Relaxed structures from a DFT study of these cases:
- W on In's site with added H near the interface of amorphous HfO2 on amorphous In3GaZn2O8
- W on In's site near the interface of amorphous HfO2 on amorphous In3GaZn2O8

They can include metastable forms and reference structures, such as a clean host or a free molecule. Learned potentials proposed many of the starting structures, and made any amorphous part.

A periodic cell (Ga10HHf40In29O160WZn20, charge +3, net moment 1 μB), relaxed in HSE06:
261
Lattice="11 0 0 0 11 0 0 0 26.6804" pbc="T T T"
O 4.343 5.817 0.334
In 1.719 9.256 0.253
O 5.033 0.061 0.548
O 3.474 8.31 0.738
Ga 0.831 4.088 0.763
O 10.516 5.412 0.937
In 9.656 1.835 0.953
Zn 5 1.911 1.102
O 0.425 7.798 1.136
O 7.036 5.356 1.413
Zn 6.912 7.433 1.413
O 7.427 9.665 1.454
O 8.871 7.374 1.601
In 9.588 9.425 1.784
In 1.891 0.959 1.904
O 0.586 2.606 1.929
O 0.669 10.243 1.884
O 1.943 5.074 1.983
In 4.838 9.537 1.953
Zn 7.183 0.476 2.111
In 3.653 6.554 2.111
Zn 5.884 4.147 2.305
In 8.887 5.277 2.335
O 3.527 2.169 2.442
Ga 0.727 6.459 2.405
O 9.206 0.436 2.482
O 6.413 2.311 2.485
O 9.152 3.227 2.809
O 5.382 7.651 2.771
O 3.086 10.423 2.939
Zn 3.007 3.842 3.265
O 2.106 7.357 3.306
O 4.61 5.036 3.416
O 5.769 10.754 3.498
In 1.479 9.257 3.628
O 10.499 5.952 3.673
Zn 4.199 0.866 3.819
Zn 7.708 2.398 3.926
O 10.24 9.121 3.902
In 10.971 3.403 3.992
O 7.907 5.634 4.248
O 0.608 1.335 4.34
In 9.921 0.148 4.495
In 5.807 6.537 4.598
In 9.23 7.393 4.644
O 1.831 3.976 4.776
O 7.276 8.079 4.919
O 8 0.676 4.968
In 6.639 9.95 5.218
O 3.446 1.372 5.49
O 3.847 6.865 5.625
O 7.067 3.068 5.676
O 9.822 3.725 5.696
O 1.804 9.269 5.71
Ga 8.107 4.623 5.819
In 1.502 1.18 6.229
In 2.56 5.272 6.181
Ga 3.381 8.502 6.227
O 4.723 9.756 6.212
O 6.287 5.444 6.311
O 10.642 0.018 6.546
O 9.904 7.869 6.562
Zn 5.436 3.583 6.717
Ga 4.236 0.431 6.851
In 7.589 1.407 6.946
Zn 0.269 9.17 6.926
O 7.323 10.35 7.178
O 5.524 1.598 7.416
O 3.803 4.238 7.443
O 8.731 5.298 7.506
O 1.021 5.489 7.535
In 10.544 3.935 7.696
O 2.728 0.254 7.888
O 0.826 2.213 7.955
Ga 9.194 7.01 7.961
O 9.026 2.295 8.097
Zn 6.628 5.907 8.104
O 3.068 8.068 8.1
H 3.854 7.606 8.434
In 10.3 0.576 8.545
O 7.538 7.489 8.784
O 6.294 4.164 8.928
O 0.519 9.624 8.877
In 6.975 9.619 9.029
Zn 1.434 6.585 9.063
Zn 5.37 1.244 9.395
Zn 2.119 1.855 9.385
O 10.46 7.023 9.359
In 4.277 4.381 9.461
In 2.655 9.78 9.461
O 8.991 10.046 9.604
O 4.941 10.304 9.647
O 7.232 1.211 9.74
In 7.977 3.306 9.778
O 9.988 4.21 9.807
O 3.961 2.396 9.909
O 5.039 6.628 9.938
Ga 10.304 8.83 10.159
O 2.755 5.605 10.254
O 10.388 1.104 10.523
O 1.94 7.942 10.634
O 2.376 0.314 10.797
Ga 9.739 5.846 10.816
In 6.987 7.065 11.013
O 1.595 2.85 11.134
O 6.782 9.124 11.136
O 7.946 5.249 11.194
In 8.462 0.534 11.253
W 3.736 7.117 11.254
O 9.117 7.633 11.293
In 10.567 2.94 11.606
Ga 5.314 10.134 11.612
O 3.904 8.87 11.656
Zn 0.76 0.306 11.827
O 8.479 2.661 11.777
O 10.887 9.505 11.881
In 3.603 1.846 11.959
In 1.999 4.614 12.091
O 10.882 5.199 12.144
O 5.506 0.891 12.24
O 4.016 3.983 12.15
O 5.327 6.711 12.502
In 1.29 8.208 12.739
O 2.679 6.506 12.836
Zn 7.981 4.162 12.933
O 10.84 1.412 13.136
In 9.117 8.732 13.077
O 8.201 10.651 13.073
Ga 4.908 5.045 13.322
O 2.639 0.952 13.568
O 5.268 9.857 13.657
O 10.686 7.441 13.798
O 1.195 3.862 13.934
O 6.344 4.093 13.852
O 7.712 7.588 13.994
Zn 5.886 8.042 14.02
Hf 6.36 0.453 14.307
O 9.194 4.488 14.398
Hf 10.934 5.508 14.36
Zn 3.394 10.326 14.368
O 2.371 8.636 14.458
Zn 9.774 0.647 14.69
Hf 1.176 1.942 14.711
O 4.269 5.333 15.031
O 5.18 1.919 15.139
O 8.059 0.463 15.429
O 0.496 10.866 15.364
Hf 3.16 7.058 15.486
Zn 8.237 6.711 15.596
O 10.433 2.366 15.654
O 1.462 5.95 15.721
O 4.942 7.998 15.7
Hf 5.785 3.906 15.845
O 2.436 2.307 16.245
O 9.977 5.926 16.198
O 5.821 10.752 16.182
O 3.091 10.649 16.293
O 7.454 2.821 16.409
Hf 9.26 3.816 16.442
O 6.889 5.481 16.412
Hf 1.318 9.753 16.795
Hf 4.301 1.166 16.89
O 7.669 7.97 17.058
O 2.45 7.864 17.232
Hf 5.841 8.954 17.256
Hf 7.798 0.947 17.368
O 4.563 3.408 17.361
O 10.789 8.275 17.398
O 0.162 4.125 17.546
Hf 0.604 6.365 17.599
O 9.498 10.719 17.694
Hf 2.059 3.323 17.911
O 9.252 2.13 18.233
O 8.666 4.698 18.183
O 5.939 1.293 18.326
Hf 7.101 6.033 18.378
Hf 9.055 8.837 18.378
O 5.327 7.422 18.465
O 4.514 9.941 18.547
O 7.236 10.063 18.534
O 1.28 10.715 18.517
O 3.357 1.866 18.698
O 2.17 5.222 18.662
O 0.9 2.189 19.136
Hf 10.483 0.617 19.273
O 5.992 4.797 19.303
Hf 10.08 3.731 19.436
Hf 5.235 3.004 19.479
O 10.71 5.922 19.479
O 8.361 7.222 19.511
Hf 3.687 8.203 19.506
O 1.581 7.792 19.805
O 10.037 9.528 20.018
Hf 5.905 10.752 20.065
Hf 2.498 0.732 20.163
O 6.83 2.438 20.519
Hf 1.561 5.835 20.626
O 9.826 2.009 20.705
O 8.705 4.544 20.699
O 3.671 6.549 20.653
O 4.52 1.076 20.76
O 2.733 9.787 20.805
O 5.072 9.064 20.937
O 0.628 0.244 21.032
O 0.483 4.054 21.037
O 4.315 3.714 21.171
Hf 9.324 6.369 21.153
Hf 0.724 9.117 21.225
O 7.341 10.658 21.391
O 2.301 1.984 21.762
O 0.132 7.016 21.87
Hf 7.516 3.503 21.993
Hf 0.307 2.206 22.105
O 8.065 7.626 22.106
Hf 4.411 5.519 22.262
O 6.432 5.224 22.394
O 2.273 5.668 22.527
Hf 4.169 2.191 22.692
Hf 3.901 9.186 22.656
Hf 8.231 9.539 22.672
O 10.242 9.423 22.812
O 1.972 8.594 22.854
O 8.883 5.374 23.067
O 4.217 0.082 23.151
O 6.22 2.387 23.27
O 8.925 2.636 23.278
O 4.794 7.407 23.284
O 0.601 0.717 23.729
O 4.053 4.077 23.661
O 0.444 3.297 23.835
Hf 7.29 6.596 23.802
Hf 1.361 6.88 23.826
O 7.301 8.654 24.266
O 8.627 10.923 24.266
O 3.231 1.868 24.602
Hf 9.726 4.246 24.567
Hf 7.556 1.717 24.676
Hf 10.531 10.276 24.697
O 10.952 5.935 24.924
O 3.75 9.236 24.869
O 6.151 0.219 24.96
O 5.772 5.839 24.999
O 2.82 6.323 25.049
Hf 4.14 0.153 25.287
Hf 1.178 1.936 25.264
O 0.597 8.525 25.251
O 8.046 3.517 25.487
O 8.446 6.247 25.484
Hf 3.841 4.373 25.626
Hf 4.501 7.416 25.592
Hf 7.316 9.892 26.051
O 10.856 0.603 26.2
O 10.599 3.15 26.218
O 9.317 9.164 26.222
O 2.168 3.53 26.307
Zn 6.787 4.728 26.285
Hf 10.051 7.134 26.371
O 2.378 0.311 26.514
O 5.267 3.268 26.476
O 6.045 8.334 26.55
O 7.951 0.978 26.659

A periodic cell (Ga10HHf40In29O160WZn20, charge +2), relaxed in HSE06:
261
Lattice="11 0 0 0 11 0 0 0 26.6804" pbc="T T T"
O 4.331 5.78 0.333
In 1.713 9.246 0.266
O 5.033 0.042 0.537
Ga 0.835 4.08 0.749
O 3.47 8.288 0.724
In 9.651 1.83 0.946
O 10.513 5.399 0.922
Zn 5.022 1.904 1.083
O 0.402 7.794 1.127
O 7.02 5.325 1.418
Zn 6.902 7.41 1.413
O 7.43 9.654 1.453
O 8.859 7.355 1.579
In 9.601 9.402 1.786
In 1.882 0.958 1.918
O 0.574 2.603 1.905
In 4.837 9.523 1.95
O 0.683 10.227 1.9
O 1.93 5.055 1.994
In 3.651 6.531 2.109
Zn 7.197 0.449 2.163
In 8.881 5.281 2.336
O 3.527 2.182 2.406
Zn 5.897 4.143 2.386
Ga 0.723 6.46 2.398
O 9.215 0.422 2.465
O 6.404 2.297 2.497
O 9.146 3.228 2.793
O 5.377 7.637 2.76
O 3.1 10.428 2.92
Zn 3.005 3.825 3.296
O 2.106 7.359 3.275
O 4.593 5.04 3.44
O 5.776 10.733 3.502
O 10.499 5.945 3.665
In 1.516 9.258 3.668
Zn 4.227 0.882 3.776
Zn 7.712 2.426 3.944
O 10.238 9.118 3.892
In 10.967 3.441 3.986
O 7.901 5.661 4.24
O 0.616 1.362 4.283
In 9.93 0.159 4.481
In 5.774 6.572 4.628
In 9.227 7.402 4.665
O 1.843 3.952 4.824
O 8.001 0.691 4.947
O 7.264 8.095 4.929
In 6.625 9.961 5.256
O 3.458 1.42 5.421
O 7.06 3.104 5.678
O 9.812 3.749 5.678
O 3.833 6.895 5.653
O 1.828 9.284 5.723
Ga 8.09 4.658 5.827
In 1.505 1.304 6.18
In 2.6 5.271 6.224
O 6.282 5.461 6.314
O 4.707 9.771 6.259
Ga 3.359 8.485 6.417
O 10.661 0.096 6.503
O 9.922 7.931 6.551
Ga 4.243 0.485 6.786
In 7.597 1.457 6.926
Zn 5.457 3.652 6.92
Zn 0.286 9.241 6.92
O 7.342 10.406 7.179
O 5.524 1.638 7.39
O 8.757 5.366 7.474
O 1.026 5.527 7.521
O 3.78 4.331 7.61
In 10.529 4.018 7.687
O 2.731 0.414 7.824
O 0.818 2.307 7.922
Ga 9.211 7.08 7.965
O 9.024 2.355 8.085
Zn 6.546 6.017 8.092
O 2.943 8.127 8.205
In 10.3 0.646 8.515
O 7.575 7.572 8.75
O 6.275 4.17 8.913
Zn 1.537 6.783 8.893
O 0.469 9.788 8.855
In 7.003 9.653 9.028
H 4.524 7.207 9.221
Zn 2.134 1.988 9.327
O 10.505 7.109 9.333
In 2.669 9.908 9.303
Zn 5.365 1.349 9.366
O 5.182 6.559 9.53
O 8.984 10.124 9.631
O 4.956 10.39 9.628
O 7.22 1.289 9.743
In 4.261 4.559 9.651
In 7.964 3.373 9.768
O 9.962 4.299 9.812
O 3.953 2.506 9.895
Ga 10.342 8.898 10.195
O 10.387 1.241 10.485
O 2.656 5.961 10.516
O 1.602 8.228 10.61
O 2.355 0.399 10.711
Ga 9.725 5.947 10.799
In 6.808 7.061 11.011
O 6.707 9.106 11.13
In 8.495 0.611 11.222
O 1.589 2.931 11.158
O 7.897 5.325 11.183
O 9.075 7.685 11.234
In 10.55 3.044 11.597
Ga 5.311 10.219 11.56
Zn 0.729 0.39 11.72
W 2.859 7.634 11.74
O 8.485 2.73 11.781
O 3.792 9.124 11.764
In 3.585 1.882 11.915
O 10.642 9.713 11.941
O 4.017 4.048 12.07
In 1.995 4.706 12.094
O 5.467 0.936 12.237
O 10.85 5.279 12.166
O 5.107 6.828 12.431
Zn 8.005 4.249 12.921
In 8.901 8.774 12.983
O 8.019 10.708 12.982
O 10.899 1.468 13.152
Ga 4.867 5.166 13.25
O 2.615 6.487 13.241
In 0.977 8.919 13.457
O 2.654 0.997 13.582
O 5.275 9.895 13.708
O 6.334 4.213 13.762
O 7.6 7.538 13.929
O 10.484 7.557 13.914
Zn 5.769 8.019 13.94
O 1.236 4.005 13.954
Hf 6.421 0.448 14.267
O 9.288 4.444 14.382
Hf 10.922 5.657 14.367
Zn 3.482 10.403 14.438
Hf 1.26 2.158 14.609
Zn 9.922 0.562 14.748
O 2.469 8.68 14.928
O 4.297 5.265 15.037
O 5.219 1.93 15.079
O 0.408 10.284 15.103
O 8.151 0.359 15.388
Zn 8.206 6.721 15.542
Hf 3.223 6.945 15.603
O 10.57 2.237 15.7
Hf 5.843 3.889 15.746
O 4.995 7.945 15.711
O 1.428 5.994 15.805
O 2.482 2.434 16.201
O 9.941 5.897 16.221
O 5.888 10.787 16.205
O 7.527 2.751 16.294
O 3.055 10.81 16.322
Hf 9.311 3.754 16.415
O 6.927 5.445 16.389
Hf 1.447 9.592 16.768
Hf 4.38 1.233 16.871
O 7.698 7.948 17.032
Hf 5.87 8.932 17.243
Hf 7.82 0.871 17.314
O 4.718 3.374 17.336
O 2.592 7.833 17.412
O 10.845 8.211 17.433
O 0.139 4.078 17.561
O 9.53 10.658 17.646
Hf 0.548 6.29 17.659
Hf 2.029 3.282 17.922
O 9.262 2.058 18.213
O 8.653 4.601 18.158
O 5.986 1.267 18.334
Hf 7.111 5.99 18.355
Hf 9.081 8.789 18.352
O 5.37 7.388 18.452
O 4.534 9.893 18.535
O 7.268 10.023 18.526
O 1.305 10.642 18.48
O 3.385 1.881 18.677
O 2.154 5.17 18.666
O 0.908 2.109 19.114
Hf 10.505 0.542 19.239
O 6.011 4.796 19.339
Hf 10.04 3.653 19.445
Hf 3.664 8.143 19.449
Hf 5.275 2.986 19.469
O 10.681 5.845 19.512
O 8.38 7.17 19.485
O 1.541 7.722 19.828
O 10.037 9.491 20.002
Hf 5.918 10.703 20.05
Hf 2.52 0.672 20.106
O 6.846 2.428 20.533
Hf 1.547 5.78 20.646
O 3.656 6.502 20.627
O 4.532 1.031 20.73
O 9.841 1.931 20.69
O 8.702 4.495 20.706
O 2.744 9.722 20.765
O 5.092 9.029 20.929
O 0.657 0.184 21.004
O 0.494 3.979 21.019
O 4.319 3.678 21.157
Hf 9.306 6.329 21.162
Hf 0.727 9.073 21.218
O 7.352 10.638 21.383
O 2.314 1.924 21.718
O 0.112 6.96 21.889
Hf 7.497 3.49 22.019
Hf 0.33 2.14 22.081
O 8.053 7.603 22.098
Hf 4.405 5.487 22.241
O 6.418 5.209 22.397
O 2.27 5.641 22.533
Hf 3.914 9.151 22.625
Hf 4.165 2.152 22.668
Hf 8.226 9.517 22.668
O 1.975 8.562 22.837
O 10.237 9.392 22.805
O 4.222 0.046 23.132
O 8.857 5.341 23.067
O 6.205 2.361 23.271
O 8.907 2.607 23.28
O 4.795 7.371 23.273
O 4.041 4.046 23.64
O 0.608 0.677 23.719
O 0.438 3.25 23.809
Hf 7.267 6.583 23.805
Hf 1.355 6.864 23.829
O 7.286 8.639 24.259
O 8.624 10.903 24.259
Hf 9.73 4.207 24.55
O 3.218 1.831 24.572
Hf 7.544 1.697 24.682
Hf 10.526 10.249 24.693
O 10.938 5.909 24.908
O 3.755 9.209 24.853
O 6.146 0.192 24.952
O 5.759 5.81 25.004
O 2.814 6.302 25.045
O 0.598 8.502 25.245
Hf 4.135 0.124 25.274
Hf 1.178 1.907 25.256
O 8.048 3.504 25.483
O 8.425 6.25 25.478
Hf 3.849 4.345 25.606
Hf 4.49 7.394 25.594
Hf 7.311 9.877 26.057
O 10.85 0.58 26.19
O 10.601 3.131 26.199
O 9.312 9.147 26.213
O 2.167 3.514 26.285
Zn 6.775 4.693 26.294
O 5.277 3.21 26.403
Hf 10.037 7.112 26.36
O 2.374 0.294 26.505
O 6.042 8.311 26.547
O 7.948 0.966 26.651

A periodic cell (Ga10HHf40In29O160WZn20, charge +2), relaxed in HSE06:
261
Lattice="11 0 0 0 11 0 0 0 26.6804" pbc="T T T"
In 1.725 9.248 0.244
O 4.35 5.796 0.329
O 5.058 0.058 0.52
O 3.478 8.294 0.716
Ga 0.827 4.092 0.764
O 10.511 5.412 0.932
In 9.65 1.828 0.967
Zn 5.065 1.912 1.101
O 0.423 7.8 1.131
O 7.037 5.32 1.428
Zn 6.901 7.393 1.409
O 7.411 9.684 1.467
O 8.855 7.369 1.557
In 1.921 0.968 1.845
In 9.578 9.422 1.783
O 0.663 10.261 1.841
O 0.603 2.597 1.923
In 4.867 9.527 1.926
O 1.946 5.091 1.963
In 3.657 6.549 2.107
Zn 7.194 0.442 2.246
O 3.558 2.175 2.417
Zn 5.933 4.145 2.428
In 8.9 5.284 2.352
Ga 0.732 6.47 2.414
O 9.207 0.431 2.504
O 6.437 2.298 2.515
O 9.17 3.223 2.792
O 5.386 7.643 2.766
O 3.104 10.435 2.837
Zn 3.011 3.838 3.24
O 2.112 7.383 3.288
O 4.605 5.046 3.441
O 5.747 10.719 3.537
In 1.483 9.294 3.568
O 10.489 5.987 3.669
Zn 4.173 0.849 3.813
O 10.218 9.093 3.859
Zn 7.764 2.405 3.957
In 10.985 3.334 4.009
O 7.895 5.636 4.246
O 0.575 1.286 4.358
In 9.901 0.078 4.552
In 5.766 6.571 4.643
O 1.828 4.003 4.722
In 9.236 7.394 4.684
O 7.274 8.077 4.946
O 7.979 0.657 4.976
In 6.592 9.927 5.281
O 3.433 1.312 5.491
O 3.793 6.894 5.632
O 1.83 9.524 5.585
O 7.056 3.072 5.678
O 9.787 3.688 5.665
Ga 8.094 4.631 5.824
In 1.492 0.963 6.222
In 2.553 5.256 6.174
O 6.284 5.463 6.325
Ga 3.251 8.507 6.285
O 4.696 9.682 6.315
O 9.969 7.858 6.58
O 10.611 10.893 6.572
Zn 5.445 3.587 6.746
Ga 4.237 0.396 6.863
In 7.574 1.403 6.954
Zn 0.446 9.064 7.032
O 7.314 10.345 7.209
O 5.515 1.582 7.404
O 3.804 4.239 7.442
O 8.742 5.285 7.498
O 0.982 5.383 7.488
In 10.549 3.858 7.667
O 2.747 0.228 7.927
O 0.811 2.116 7.922
O 2.312 8.174 7.858
Ga 9.221 6.992 7.961
O 9.026 2.277 8.086
Zn 6.626 5.908 8.131
In 10.267 0.543 8.549
O 7.564 7.466 8.803
O 6.297 4.128 8.878
Zn 1.468 6.654 8.877
In 6.951 9.546 9.04
O 0.416 9.723 8.996
Zn 2.129 1.788 9.341
Zn 5.376 1.241 9.383
O 10.48 7.028 9.361
In 2.58 9.681 9.424
In 4.28 4.371 9.462
H 3.752 7.9 9.592
O 8.913 10.044 9.671
O 4.996 10.312 9.669
O 7.226 1.292 9.758
In 7.984 3.322 9.782
O 10 4.188 9.798
O 3.953 2.384 9.89
O 5.177 6.42 10.109
O 2.746 5.67 10.16
Ga 10.259 8.837 10.21
O 10.361 1.104 10.531
O 2.395 0.253 10.793
Ga 9.781 5.837 10.788
O 1.872 7.968 10.752
O 1.602 2.837 11.109
In 7.03 7.037 11.129
W 3.761 7.168 11.134
O 7.989 5.229 11.196
O 6.776 9.08 11.183
In 8.431 0.547 11.252
O 9.145 7.613 11.327
In 10.571 2.928 11.59
Ga 5.332 10.149 11.603
O 3.972 8.84 11.733
Zn 0.749 0.289 11.782
O 8.49 2.662 11.808
In 3.589 1.837 11.929
In 1.992 4.643 12.001
O 10.842 9.523 11.954
O 4.001 3.985 12.12
O 10.891 5.192 12.145
O 5.51 0.899 12.248
O 5.296 6.744 12.547
O 2.703 6.518 12.705
In 1.293 8.208 12.772
Zn 7.979 4.157 12.94
O 10.879 1.415 13.136
In 9.121 8.756 13.098
O 8.157 10.666 13.075
Ga 4.863 5.066 13.3
O 2.673 0.967 13.58
O 5.278 9.881 13.694
O 6.323 4.132 13.834
O 10.692 7.433 13.829
O 1.245 3.894 13.913
O 7.708 7.589 13.975
Zn 5.868 8.05 14.004
Hf 6.386 0.463 14.291
O 9.192 4.509 14.404
Hf 10.949 5.504 14.358
Zn 3.407 10.33 14.365
O 2.384 8.622 14.502
Zn 9.814 0.68 14.696
Hf 1.215 1.985 14.677
O 4.257 5.343 15.033
O 5.196 1.932 15.138
O 8.097 0.481 15.42
O 0.52 10.88 15.377
Hf 3.19 7.069 15.546
O 10.472 2.405 15.638
Zn 8.24 6.707 15.576
O 1.473 5.974 15.735
O 4.97 8.013 15.714
Hf 5.789 3.917 15.822
O 2.451 2.318 16.244
O 9.983 5.925 16.206
O 5.877 10.786 16.207
O 3.125 10.654 16.296
O 7.46 2.83 16.397
Hf 9.266 3.82 16.439
O 6.891 5.491 16.408
Hf 1.344 9.767 16.785
Hf 4.324 1.184 16.885
O 7.688 7.98 17.047
O 2.508 7.876 17.294
Hf 5.863 8.972 17.26
Hf 7.798 0.944 17.353
O 4.581 3.42 17.357
O 10.815 8.281 17.393
O 0.165 4.132 17.555
Hf 0.597 6.359 17.604
O 9.504 10.722 17.686
Hf 2.063 3.325 17.909
O 9.261 2.134 18.219
O 8.666 4.7 18.182
O 5.95 1.305 18.332
Hf 7.105 6.043 18.372
Hf 9.073 8.839 18.368
O 5.344 7.435 18.466
O 4.527 9.951 18.548
O 7.252 10.067 18.546
O 1.291 10.726 18.509
O 3.367 1.879 18.696
O 2.172 5.226 18.662
O 0.907 2.192 19.133
Hf 10.49 0.621 19.263
O 5.995 4.815 19.306
Hf 10.077 3.733 19.434
Hf 5.245 3.017 19.474
O 10.708 5.926 19.482
O 8.369 7.231 19.506
Hf 3.675 8.209 19.48
O 1.57 7.795 19.812
O 10.046 9.536 20.009
Hf 5.911 10.758 20.067
Hf 2.504 0.739 20.157
O 6.837 2.457 20.519
Hf 1.56 5.841 20.625
O 3.668 6.562 20.641
O 9.828 2.01 20.696
O 8.706 4.55 20.695
O 4.525 1.086 20.756
O 2.735 9.79 20.794
O 5.077 9.073 20.934
O 0.633 0.249 21.025
O 0.482 4.058 21.033
O 4.311 3.725 21.16
Hf 9.322 6.375 21.154
Hf 0.725 9.125 21.227
O 7.342 10.668 21.4
O 2.3 1.992 21.753
O 0.128 7.019 21.874
Hf 7.519 3.516 21.999
Hf 0.306 2.21 22.101
O 8.064 7.632 22.107
Hf 4.412 5.53 22.25
O 6.431 5.233 22.392
O 2.276 5.679 22.523
Hf 3.907 9.188 22.647
Hf 4.17 2.203 22.682
Hf 8.226 9.544 22.681
O 10.239 9.427 22.809
O 1.976 8.599 22.851
O 4.21 0.089 23.138
O 8.881 5.373 23.06
O 6.217 2.397 23.26
O 8.927 2.642 23.276
O 4.798 7.406 23.277
O 4.052 4.091 23.649
O 0.595 0.723 23.719
O 0.441 3.305 23.829
Hf 7.291 6.6 23.807
Hf 1.361 6.887 23.828
O 7.297 8.658 24.274
O 8.632 10.932 24.256
O 3.228 1.882 24.584
Hf 9.722 4.258 24.574
Hf 7.557 1.724 24.673
Hf 10.527 10.284 24.698
O 6.157 0.22 24.932
O 10.957 5.938 24.923
O 3.773 9.241 24.858
O 5.781 5.841 25.004
O 2.822 6.329 25.046
O 0.595 8.531 25.243
Hf 4.147 0.164 25.27
Hf 1.171 1.945 25.253
O 8.038 3.53 25.477
O 8.455 6.241 25.471
Hf 3.844 4.359 25.619
Hf 4.505 7.413 25.589
Hf 7.305 9.915 26.069
O 10.857 0.614 26.191
O 10.594 3.151 26.217
O 9.309 9.178 26.221
O 2.166 3.527 26.305
Zn 6.76 4.7 26.305
O 5.273 3.22 26.409
Hf 10.044 7.138 26.375
O 2.381 0.306 26.476
O 7.961 0.983 26.637
O 6.045 8.333 26.564
